Relaxed point defects in AgOsO3 (F-43m)

Each is one defect in a periodic cell, named by the atoms that it adds and removes. Nearby atoms may have rearranged, and its site needn't be the most stable one. Unless it was free, the lattice is the bulk crystal's, which may come from another functional.

One O vacancy (Ag16O47Os16), relaxed in r2SCAN:
79
Lattice="-10.1668 0 0 0 -10.1801 0 0 0 10.1824" pbc="T T T"
O -8.186 -5.09 0.008
O -0.086 -3.299 0.024
O -5.214 -8.435 0.101
O -2.65 -7.627 0.625
O -7.665 -2.567 0.592
Ag -8.754 -9.363 0.752
Ag -6.175 -6.086 1.024
Ag -0.898 -0.833 1.031
Ag -4.032 -4.117 1.056
Os -3.856 -8.956 1.306
Os -1.349 -6.377 1.273
Os -8.971 -3.823 1.286
Os -6.372 -1.365 1.325
O -0.085 -5.084 2.047
O -5.092 -0.089 2.058
O -5.524 -2.78 2.291
O -2.516 -9.685 2.516
O -0.707 -7.628 2.532
O -9.583 -2.51 2.536
O -7.62 -0.506 2.483
O -2.623 -5.646 2.55
O -7.708 -4.601 2.562
O -4.498 -7.773 2.677
O -5.194 -5.237 3.1
O -0.002 -10.178 3.311
Os -1.274 -8.885 3.816
Os -6.363 -3.855 3.754
Os -8.893 -1.264 3.816
Os -3.839 -6.411 3.851
Ag -1.107 -4.06 4.032
Ag -6.118 -9.161 4.059
Ag -9.174 -6.069 4.053
Ag -4.005 -1.015 4.053
O -7.507 -2.451 4.312
O -2.547 -7.653 4.601
O -10.114 -8.098 5.042
O -5.04 -3.18 4.953
O -8.065 -10.148 5.068
O -3.076 -5.089 5.084
O -7.152 -5.049 5.102
O -10.084 -2.046 5.136
O -2.043 -0.011 5.071
O -5.071 -6.958 5.2
O -2.469 -2.572 5.62
O -7.538 -7.657 5.832
Ag -3.994 -9.142 6.114
Ag -1.114 -6.103 6.133
Ag -9.179 -4.067 6.146
Ag -6.12 -0.994 6.103
Os -8.893 -8.872 6.343
Os -3.828 -3.755 6.314
Os -6.37 -6.283 6.415
Os -1.255 -1.277 6.355
O -10.162 -10.149 6.847
O -5.183 -4.916 7.077
O -4.496 -2.379 7.467
O -7.596 -9.621 7.643
O -9.573 -7.649 7.646
O -7.692 -5.555 7.642
O -2.596 -4.519 7.608
O -2.501 -0.493 7.643
O -0.572 -2.495 7.688
O -5.536 -7.375 7.867
O -5.076 -10.071 8.092
O -0.081 -5.082 8.135
Os -6.365 -8.8 8.822
Os -8.969 -6.34 8.902
Os -1.345 -3.796 8.903
Os -3.849 -1.21 8.851
Ag -4.028 -6.062 9.119
Ag -9.188 -1.108 9.098
Ag -0.925 -9.212 9.201
Ag -6.165 -4.079 9.154
O -2.641 -2.536 9.49
O -7.662 -7.612 9.614
O -5.222 -1.737 10.045
O -3.096 -10.178 10.175
O -0.085 -6.881 10.158
O -2.172 -5.084 10.178
